Relaxed surfaces of Mo3Zn2N (P4132)

Miller indices refer to the conventional cell with roughly a = 6.8 Å. A slab's termination, or an adsorbate's site, needn't be the most stable one. Unless it was free, the lattice is the bulk crystal's, which may come from another functional.

A (221) slab (60 Mo, 20 N and 40 Zn atoms), relaxed in r2SCAN with the first 38 atoms held:
120
Lattice="9.576 0 0 4.788 14.3639 0 0 0 25.7411" pbc="T T F"
Zn 7.852 0.351 10.8
Mo 10.773 12.509 10.844
Mo 6.793 2.944 10.859
Zn 7.182 5.714 10.867
Mo 3.979 9.425 11.057
N 5.985 8.778 11.24
Mo 9.964 6.394 11.255
Zn 4.118 2.841 11.68
Mo 5.565 13.965 11.804
N 9.576 13.965 11.804
Zn 8.906 10.725 11.928
N 10.773 4.788 12.368
Mo 5.176 7.171 12.354
Mo 8.767 4.141 12.552
Zn 11.97 7.852 12.741
Mo 11.581 10.622 12.75
Mo 5.985 1.057 12.764
Zn 12.64 13.214 12.808
Mo 3.202 0.41 12.948
Mo 1.617 2.793 12.933
N 7.182 2.793 12.933
Mo 3.202 5.176 12.918
Zn 4.788 11.395 12.876
Zn 9.576 8.555 12.99
Mo 5.985 4.529 13.101
Zn 7.852 6.735 13.057
Mo 6.793 9.327 13.116
Zn 7.182 12.098 13.124
Mo 8.767 1.445 13.314
N 1.197 0.798 13.497
Mo 9.964 12.778 13.512
Zn 4.118 9.224 13.937
N 4.788 5.985 14.061
Mo 10.353 5.985 14.061
Zn 4.118 2.745 14.185
N 10.773 11.172 14.625
Mo 5.176 13.555 14.611
Mo 8.767 10.524 14.809
Zn 4.156 12.239 7.526
Mo 5.59 1.099 7.559
N 9.562 1.509 7.619
N 5.988 6.352 7.76
Mo 9.906 8.799 8.084
Zn 3.033 0.488 8.169
Mo 4.092 5.76 8.18
Zn 7.204 9.457 8.164
Zn 9.531 12.96 8.207
Mo 1.253 2.762 8.349
N 2.435 4.462 8.285
Zn 3.021 8.278 8.294
Zn 4.795 10.073 8.442
Mo 6.724 12.284 8.369
Mo 7.882 1.837 8.482
Mo 7.826 6.762 8.478
Mo 6.341 4.494 8.595
Zn 11.955 13.563 8.554
Mo 10.827 6.164 8.67
Mo 11.625 10.783 8.689
N 5.926 2.509 8.941
Mo 3.952 3.132 8.854
Mo 0.448 0.019 8.966
Zn 8.881 4.335 9.446
Zn 8.918 10.876 9.378
Mo 5.513 7.512 9.508
N 9.535 7.533 9.57
Mo 5.227 0.771 10.034
N 5.993 12.74 10.177
Mo 13.574 12.133 10.364
Zn 2.399 1.467 10.46
Mo 1.97 4.275 10.461
Zn 3.051 6.878 10.548
Mo 10.764 9.012 10.507
Mo 7.976 8.38 10.638
Zn 9.571 2.208 10.728
Zn 4.746 5.027 10.688
Mo 6.423 10.762 10.69
N 11.976 10.771 10.664
Mo 8.013 13.147 10.676
Mo 6.79 2.657 15.041
Zn 7.862 5.266 15.04
Mo 5.994 7.46 15.015
Zn 11.994 14.27 14.977
Zn 9.563 3.367 15.104
Zn 4.755 0.564 15.162
Mo 3.242 6.824 15.19
N 7.199 9.185 15.198
Mo 11.197 9.18 15.173
Mo 12.761 11.585 15.233
Zn 7.827 13.079 15.311
Mo 1.973 1.338 15.428
Zn 2.417 4.142 15.352
Mo 5.967 10.925 15.367
Mo 8.805 7.835 15.51
N 10.784 7.157 15.711
Mo 5.272 4.798 15.862
N 4.762 12.441 16.3
Mo 10.287 12.45 16.342
Zn 8.88 1.251 16.467
Zn 4.127 9.113 16.478
Mo 9.966 5.442 16.846
Mo 3.964 2.499 16.969
N 5.95 3.178 16.994
Mo 7.938 3.696 17.205
Mo 6.842 9.13 17.174
Mo 6.053 13.821 17.212
Mo 6.305 1.157 17.261
Zn 7.146 6.296 17.28
Mo 1.235 2.948 17.433
Zn 9.564 9.836 17.444
Mo 12.576 13.187 17.367
Mo 11.55 7.674 17.456
N 2.391 1.193 17.596
Zn 4.739 6.998 17.554
Zn 7.807 11.665 17.557
Mo 8.832 14.231 17.634
Zn 3.025 5.067 17.654
Zn 11.973 10.499 17.705
Mo 5.104 11.173 17.78
N 10.733 13.655 18.067
Zn 8.958 7.573 18.289

A (211) slab (48 Mo, 16 N and 32 Zn atoms), relaxed in r2SCAN with the first 38 atoms held:
96
Lattice="9.576 0 0 0 11.7281 0 0 0 25.8435" pbc="T T F"
Zn 4.788 11.455 10.81
Zn 3.064 3.636 11.032
Mo 8.767 6.987 10.952
Zn 7.182 0.157 11.418
N 0 2.443 11.418
Mo 5.565 2.443 11.418
Zn 7.182 4.73 11.418
Mo 1.617 8.307 11.418
N 7.182 8.307 11.418
Zn 3.064 1.251 11.805
Mo 8.767 9.628 11.885
Zn 4.788 5.16 12.027
Mo 0.388 0.489 12.128
N 1.197 10.262 12.109
Zn 4.118 7.545 12.414
Mo 2.006 5.718 12.576
Mo 5.985 9.628 12.558
Mo 7.99 2.443 12.819
Mo 3.202 10.262 12.782
Mo 1.197 3.078 13.043
Mo 6.793 6.987 13.025
Zn 8.906 5.16 13.187
Mo 5.176 0.489 13.473
N 5.985 2.443 13.492
Zn 0 7.545 13.574
Mo 3.979 3.078 13.716
Zn 7.852 11.455 13.796
Zn 2.394 0.82 14.183
N 2.394 4.398 14.183
Mo 6.405 4.398 14.183
Zn 2.394 7.976 14.183
Mo 0.777 10.262 14.183
N 4.788 10.262 14.183
Mo 3.979 5.718 14.649
Zn 7.852 9.07 14.569
Zn 0 1.251 14.791
N 5.985 6.353 14.874
Mo 5.176 8.307 14.892
Mo 7.866 10.289 7.57
Zn 8.778 1.196 7.719
N 5.884 10.299 7.774
Mo 1.129 11.056 7.833
Zn 0.076 3.724 8.099
Zn 7.884 7.536 8.18
Mo 5.226 8.224 8.238
Zn 2.446 8.638 8.429
Mo 4.061 10.892 8.381
N 2.489 0.491 8.561
Zn 2.506 4.015 8.586
Mo 6.382 0.502 8.748
N 4.855 6.234 8.689
Mo 0.792 6.265 8.791
Zn 7.856 5.157 9.005
Mo 3.949 1.776 9.243
Zn 0.047 9.011 9.185
N 5.899 2.461 9.273
Mo 5.236 4.395 9.374
Mo 1.156 1.765 9.68
Mo 6.712 9.612 9.736
Zn 8.879 11.432 9.74
Mo 3.212 6.4 9.914
Mo 7.906 2.517 9.979
Mo 1.96 10.897 10.231
Mo 5.971 6.957 10.312
Zn 4.052 9.065 10.45
Mo 0.383 4.39 10.737
N 1.205 6.364 10.762
Zn 8.845 3.648 15.148
Mo 1.176 5.729 15.28
Mo 6.754 1.837 15.354
Mo 3.194 10.237 15.632
Mo 8.007 6.301 15.712
Mo 5.983 10.906 15.845
Zn 4.087 1.232 15.919
Mo 1.944 3.102 15.881
N 1.123 10.278 16.247
Mo 0.408 8.291 16.263
Zn 4.827 3.699 16.39
Mo 8.751 10.875 16.474
Zn 3.067 7.509 16.621
Mo 5.583 6.439 16.831
Mo 1.578 0.479 16.977
N 7.292 0.545 16.951
N 0.099 6.448 16.952
Zn 7.253 8.612 17.064
Mo 8.819 1.87 17.245
Zn 7.227 4.095 17.165
Mo 0.415 4.49 17.374
Zn 3.095 5.156 17.436
Zn 4.791 9.037 17.674
N 1.104 2.429 17.818
Mo 5.908 1.689 17.851
Mo 2.112 9.666 17.869
Mo 3.095 2.479 18.05
Zn 3.974 11.562 18.172
Mo 6.581 10.966 18.302

A (310) slab (60 Mo, 20 N and 40 Zn atoms), relaxed in r2SCAN with the first 45 atoms held:
120
Lattice="6.7712 0 0 0 21.4125 0 0 0 25.2225" pbc="T T F"
Zn 0.474 16.83 10.566
Mo 2.539 10.547 10.69
Mo 0.297 12.326 10.676
Zn 2.912 13.319 10.738
Zn 2.166 18.672 10.738
Mo 4.232 20.689 10.878
N 2.539 0.535 11.037
Mo 1.396 2.315 11.023
Mo 3.089 16.073 11.211
Zn 4.605 5.653 11.509
N 0.846 4.283 11.573
Zn 1.219 8.265 11.636
N 4.232 9.636 11.573
Mo 6.474 19.257 11.934
Mo 4.781 11.603 12.122
N 5.925 13.383 12.108
Mo 0.846 14.641 12.267
Zn 6.298 0.599 12.407
Zn 5.552 16.658 12.407
Mo 3.683 1.592 12.469
Mo 5.925 3.372 12.455
Mo 5.375 8.203 12.629
Zn 3.859 18.5 12.579
Zn 0.474 10.407 12.707
Mo 1.99 20.703 12.657
Mo 2.539 4.123 12.831
Mo 0.297 5.903 12.817
Zn 2.912 6.895 12.879
Zn 2.166 12.248 12.879
Mo 4.232 14.266 13.019
N 2.539 15.524 13.178
Mo 1.396 17.304 13.164
Mo 3.089 9.65 13.352
Zn 4.605 20.641 13.65
N 4.232 3.212 13.714
N 0.846 19.271 13.714
Zn 1.219 1.842 13.778
Mo 6.474 12.833 14.075
N 5.925 6.959 14.249
Mo 4.781 5.179 14.263
Mo 0.846 8.218 14.409
Zn 5.552 10.235 14.549
Zn 6.298 15.588 14.549
Mo 3.683 16.581 14.611
Mo 5.925 18.36 14.597
N 4.338 1.132 7.513
N 0.756 17.271 7.502
Zn 1.267 21.118 7.501
N 5.776 4.762 7.789
Mo 6.466 10.727 7.921
Mo 4.885 2.947 7.987
Zn 5.619 8.12 8.013
Zn 6.25 13.43 7.956
Mo 0.601 5.992 8.209
Zn 3.797 9.912 8.231
Mo 6.149 16.196 8.312
Zn 0.545 1.895 8.432
Mo 3.66 14.469 8.404
Mo 5.494 21.281 8.423
Zn 2.278 3.732 8.458
Mo 1.986 12.008 8.483
Mo 2.358 16.84 8.644
Mo 0.329 18.857 8.557
Zn 2.985 19.631 8.563
Mo 4.248 5.752 8.701
N 2.546 6.941 8.782
Mo 1.365 8.665 8.953
Mo 3.056 1.11 9.062
Zn 4.581 12.075 9.307
N 4.28 16.168 9.27
Zn 1.182 14.574 9.422
N 0.848 10.645 9.517
Mo 6.448 4.252 9.757
Mo 4.811 18.021 9.945
N 5.887 19.837 9.933
Mo 0.802 21.101 10.21
Zn 5.54 1.703 10.334
Zn 6.224 7.056 10.291
Mo 3.631 7.993 10.314
Mo 5.862 9.801 10.296
Zn 3.824 3.562 10.418
Mo 1.945 5.782 10.448
Mo 5.353 14.638 10.448
Zn 3.879 12.101 14.634
Mo 5.32 1.712 14.849
Mo 1.994 14.253 14.839
Zn 0.432 3.929 14.858
Zn 2.18 5.821 14.948
Zn 2.835 0.446 14.991
Mo 2.488 19.098 14.984
Mo 0.246 20.912 14.983
Mo 4.189 7.831 15.068
N 2.527 9.129 15.364
Mo 1.41 10.89 15.378
Mo 3.056 3.309 15.558
N 4.242 18.256 15.781
N 0.84 12.831 15.926
Zn 4.586 14.276 15.931
Zn 1.207 16.823 15.981
Mo 6.568 6.354 16.175
Mo 4.748 20.244 16.336
N 5.921 0.549 16.517
Mo 0.837 1.725 16.591
Mo 3.808 10.201 16.647
Mo 5.793 11.976 16.55
Mo 1.948 7.712 16.778
Zn 6.428 9.269 16.848
Mo 5.373 16.864 16.794
Zn 5.652 3.809 16.869
Zn 3.911 5.688 16.885
Mo 2.687 12.513 16.9
Mo 0.315 14.472 16.922
Mo 3.957 1.534 17.065
Zn 0.415 18.98 17.056
Mo 1.519 4.556 17.228
Zn 2.879 15.439 17.343
Zn 2.224 20.783 17.261
Mo 3.081 18.174 17.364
N 2.337 2.728 17.508
Zn 4.608 7.876 17.786

A (111) slab (36 Mo, 12 N and 24 Zn atoms), relaxed in r2SCAN with the first 29 atoms held:
72
Lattice="9.576 0 0 4.788 8.293 0 0 0 25.9765" pbc="T T F"
Zn 9.576 5.529 10.868
N 4.788 2.764 11.199
Mo 10.353 2.764 11.199
Mo 6.793 6.238 11.199
Mo 11.581 7.584 11.199
Zn 0 0 11.531
Zn 2.394 0.609 11.961
Zn 7.852 1.769 11.961
Zn 4.118 5.915 11.961
Mo 5.176 1.158 12.52
Mo 3.202 3.231 12.52
Mo 5.985 3.904 12.52
N 10.773 3.455 13.154
Mo 8.767 4.128 13.154
N 7.182 5.529 13.154
Mo 11.193 5.529 13.154
Mo 8.767 6.929 13.154
N 10.773 7.602 13.154
Mo 9.964 1.606 13.788
Mo 5.985 7.153 13.788
Mo 12.778 7.826 13.788
Zn 3.064 0.995 14.347
Zn 7.182 2.156 14.347
Zn 4.118 5.142 14.347
Zn 4.788 2.764 14.777
N 0 0 15.109
Mo 5.565 0 15.109
Mo 2.006 3.474 15.109
Mo 6.793 4.819 15.109
Mo 6.594 0.735 7.543
Mo 2.128 2.215 7.543
Zn 4.788 2.764 7.483
Mo 5.642 5.343 7.543
N 9.576 5.529 7.614
Zn 3.99 0.317 7.921
Zn 7.307 3.297 7.921
Zn 3.068 4.679 7.921
Mo 10.067 3.92 8.608
Mo 7.937 5.907 8.608
Mo 10.723 6.759 8.608
Mo 8.771 1.407 9.25
Mo 13.548 6.892 9.25
Mo 6.409 8.287 9.25
N 10.723 1.996 9.28
N 5.943 6.302 9.28
N 12.062 8.289 9.28
Mo 5.962 1.602 9.849
Mo 3.194 2.329 9.849
Mo 5.208 4.362 9.849
Zn 7.862 3.747 10.414
Zn 11.976 4.935 10.414
Zn 8.89 7.904 10.414
Zn 9.576 5.529 15.394
Zn 8.901 3.149 15.815
Zn 11.974 6.134 15.815
Zn 7.853 7.303 15.815
Mo 7.912 0.411 16.501
Mo 1.188 1.235 16.501
Mo 5.264 6.647 16.501
Mo 3.952 1.403 16.936
Mo 6.385 2.721 16.936
Mo 4.027 4.169 16.936
N 5.897 0.688 17.102
N 2.435 2.843 17.102
N 6.032 4.763 17.102
Mo 10.73 4.419 17.545
Mo 8.038 5.085 17.545
Mo 9.96 7.083 17.545
Zn 8.786 2.492 18.187
Zn 12.6 6.363 18.187
Zn 7.342 7.731 18.187
Zn 0 0 18.532

A (210) slab (48 Mo, 16 N and 32 Zn atoms), relaxed in r2SCAN:
96
Lattice="6.7712 0 0 0 15.1409 0 0 0 26.467" pbc="T T F"
N 2.72 8.125 7.42
Zn 4.613 13.168 7.412
N 0.873 11.633 7.485
Mo 1.469 9.706 7.555
Mo 3.929 6.669 7.729
Zn 0.496 2.708 7.842
Zn 2.048 4.635 7.761
Mo 5.199 0.562 8.269
Zn 2.754 14.586 8.297
Mo 0.359 13.305 8.529
Zn 6.182 8.197 8.583
Mo 3.128 2.188 8.652
Mo 6.072 10.929 8.705
Mo 6.407 5.516 8.939
Mo 3.619 9.281 8.905
Mo 2.455 11.742 8.866
Mo 1.922 6.986 9.172
Zn 3.829 4.718 9.541
Zn 5.566 2.912 9.589
Mo 0.894 0.843 9.726
N 4.281 11.018 9.812
N 6.063 14.684 9.809
Zn 1.164 9.55 10.139
Mo 4.875 13.003 10.086
Zn 4.586 7.059 10.296
Mo 1.371 3.575 10.469
N 0.906 5.637 10.518
Mo 4.321 0.582 10.586
N 2.577 1.853 10.553
Zn 2.24 13.757 10.738
Zn 0.513 11.922 10.91
Mo 5.414 9.728 11.116
Mo 5.934 4.9 11.5
Zn 2.902 8.424 11.488
Mo 3.074 11.181 11.516
Mo 0.262 7.398 11.556
Mo 3.707 3.142 11.801
Zn 6.283 2.148 11.916
Mo 2.542 5.702 11.855
Mo 6.517 14.508 11.888
Mo 1.937 0.921 12.337
Zn 3.865 13.842 12.614
Zn 5.542 11.999 12.703
N 4.284 4.912 12.814
Mo 0.852 9.971 12.848
N 5.972 8.681 12.884
Zn 1.211 3.561 13.145
Mo 4.788 6.956 13.08
Zn 4.596 0.981 13.322
Mo 1.402 12.727 13.387
Mo 4.238 9.712 13.619
N 2.586 11.002 13.583
N 0.899 14.771 13.653
Zn 2.156 7.684 13.764
Zn 0.48 5.841 13.853
Mo 5.322 3.621 14.13
Zn 2.897 2.394 14.551
Mo 3.131 5.175 14.579
Mo 5.928 13.981 14.612
Mo 0.321 1.4 14.666
Mo 3.647 12.285 14.911
Mo 6.46 8.503 14.951
Zn 6.288 11.259 14.979
Mo 2.549 14.783 14.967
Mo 2.029 9.956 15.351
Zn 3.898 7.761 15.557
Zn 5.626 5.926 15.729
N 5.963 2.689 15.914
Mo 0.935 3.96 15.881
N 4.291 14.046 15.949
Mo 4.756 0.968 15.998
Zn 1.2 12.624 16.171
Zn 4.549 10.133 16.328
Mo 1.49 6.681 16.381
Mo 4.28 3.7 16.741
N 2.677 4.999 16.658
N 0.895 8.665 16.655
Zn 2.181 1.631 16.878
Zn 0.443 14.965 16.926
Mo 5.308 12.697 17.295
Mo 3.021 14.167 17.528
Mo 5.841 7.941 17.601
Mo 0.233 10.402 17.562
Mo 6.514 2.355 17.815
Mo 2.686 8.754 17.762
Mo 3.745 6.378 17.938
Zn 2.796 11.486 17.884
Mo 1.814 3.98 18.198
Zn 6.14 5.097 18.17
Zn 3.882 1.834 18.625
Mo 0.543 13.014 18.737
Zn 5.434 15.049 18.706
Mo 4.855 9.977 18.912
N 4.259 8.05 18.982
N 6.105 11.558 19.047
Zn 1.228 6.516 19.055
